Relaxed structures: Cd(0001) on Al-ended Nb2AlC(0001) (211 MAX structure)

The metal film is strained to fit the substrate, and the learned potential PET-MAD placed it. DFT then relaxed the substrate's upper half and the film's two nearest planes, with the rest of the film rigid.

The substrate's slab alone (14 Al, 14 C and 28 Nb atoms), relaxed in r2SCAN+rVV10:
56
Lattice="-7.7474 2.6838 0 1.5495 -8.0513 0 0 0 32.9992" pbc="T T F"
Nb -1.548 -6.26 5.5
Nb -6.196 -3.577 5.5
Nb -3.098 -3.577 5.5
Nb 0.001 -3.577 5.5
Nb -4.647 -0.893 5.5
Nb -1.548 -0.893 5.5
Nb -6.196 1.791 5.5
C -6.197 -5.366 6.677
C -3.098 -5.366 6.677
C 0.001 -5.366 6.677
C -4.647 -2.682 6.677
C -1.548 -2.682 6.677
C -6.197 0.002 6.677
C -3.098 0.002 6.677
Nb 0 -7.155 7.939
Nb -4.648 -4.471 7.939
Nb -1.549 -4.471 7.939
Nb -6.197 -1.787 7.939
Nb -3.098 -1.787 7.939
Nb 0 -1.787 7.939
Nb -4.648 0.896 7.939
Al -1.549 -6.262 10.19
Al -6.198 -3.578 10.19
Al -3.099 -3.578 10.19
Al 0 -3.578 10.19
Al -4.648 -0.895 10.19
Al -1.549 -0.895 10.19
Al -6.198 1.789 10.19
Nb 0.003 -7.155 12.417
Nb -4.647 -4.472 12.416
Nb -1.547 -4.473 12.416
Nb -6.196 -1.79 12.422
Nb -3.1 -1.789 12.417
Nb 0.002 -1.792 12.416
Nb -4.648 0.893 12.417
C -6.197 -5.365 13.66
C -3.099 -5.367 13.662
C 0.004 -5.369 13.668
C -4.649 -2.678 13.668
C -1.549 -2.685 13.66
C -6.201 -0.002 13.668
C -3.102 0.001 13.662
Nb -1.548 -6.26 14.909
Nb -6.193 -3.579 14.922
Nb -3.102 -3.572 14.909
Nb -0.007 -3.58 14.92
Nb -4.651 -0.885 14.925
Nb -1.551 -0.892 14.9
Nb -6.203 1.788 14.908
Al 0.01 -7.169 17.113
Al -4.597 -4.517 17.127
Al -1.605 -4.489 17.129
Al -6.204 -1.788 17.131
Al -3.082 -1.771 17.114
Al -0.021 -1.789 17.111
Al -4.638 0.957 17.128

The substrate's slab alone (14 Al, 14 C and 28 Nb atoms), relaxed in r2SCAN+rVV10:
56
Lattice="-7.7474 2.6838 0 1.5495 -8.0513 0 0 0 32.9992" pbc="T T F"
Nb -1.548 -6.26 5.5
Nb -6.196 -3.577 5.5
Nb -3.098 -3.577 5.5
Nb 0.001 -3.577 5.5
Nb -4.647 -0.893 5.5
Nb -1.548 -0.893 5.5
Nb -6.196 1.791 5.5
C -6.197 -5.366 6.677
C -3.098 -5.366 6.677
C 0.001 -5.366 6.677
C -4.647 -2.682 6.677
C -1.548 -2.682 6.677
C -6.197 0.002 6.677
C -3.098 0.002 6.677
Nb 0 -7.155 7.939
Nb -4.648 -4.471 7.939
Nb -1.549 -4.471 7.939
Nb -6.197 -1.787 7.939
Nb -3.098 -1.787 7.939
Nb 0 -1.787 7.939
Nb -4.648 0.896 7.939
Al -1.549 -6.262 10.19
Al -6.198 -3.578 10.19
Al -3.099 -3.578 10.19
Al 0 -3.578 10.19
Al -4.648 -0.895 10.19
Al -1.549 -0.895 10.19
Al -6.198 1.789 10.19
Nb 0 -7.157 12.423
Nb -4.648 -4.473 12.423
Nb -1.549 -4.473 12.423
Nb -6.198 -1.789 12.423
Nb -3.099 -1.789 12.423
Nb 0 -1.789 12.423
Nb -4.648 0.895 12.423
C -3.098 -5.368 13.669
C 0.001 -5.368 13.669
C -4.647 -2.684 13.669
C -1.548 -2.684 13.669
C -6.197 -0.001 13.669
C -3.098 0 13.669
C -7.746 2.683 13.669
Nb -1.547 -6.263 14.922
Nb -6.195 -3.58 14.922
Nb -3.096 -3.58 14.922
Nb 0.003 -3.58 14.922
Nb -4.646 -0.896 14.922
Nb -1.547 -0.896 14.922
Nb -6.195 1.788 14.922
Al 0 -7.157 17.129
Al -4.648 -4.473 17.129
Al -1.549 -4.473 17.129
Al -6.198 -1.789 17.129
Al -3.099 -1.789 17.129
Al 0 -1.789 17.129
Al -4.648 0.894 17.129

The strained film alone (28 Cd atoms), relaxed in r2SCAN+rVV10:
28
Lattice="-7.7474 2.6838 0 1.5495 -8.0513 0 0 0 32.9992" pbc="T T F"
Cd -3.127 -5.421 19.707
Cd -0.249 -4.271 19.707
Cd -5.562 -3.504 19.707
Cd -2.684 -2.354 19.707
Cd 0.193 -1.204 19.707
Cd -5.119 -0.437 19.707
Cd -2.241 0.713 19.706
Cd 1.108 -7.592 22.342
Cd -1.327 -5.675 22.342
Cd -3.762 -3.758 22.342
Cd -0.885 -2.608 22.342
Cd -6.197 -1.841 22.342
Cd -3.319 -0.691 22.342
Cd -5.754 1.226 22.342
Cd -3.116 -5.422 24.915
Cd -0.238 -4.272 24.915
Cd -5.55 -3.505 24.915
Cd -2.673 -2.355 24.915
Cd 0.205 -1.205 24.915
Cd -5.108 -0.438 24.915
Cd -2.23 0.712 24.915
Cd 1.09 -7.594 27.701
Cd -1.345 -5.678 27.701
Cd -3.78 -3.761 27.701
Cd -0.902 -2.61 27.701
Cd -6.215 -1.844 27.701
Cd -3.337 -0.693 27.701
Cd -5.772 1.224 27.701
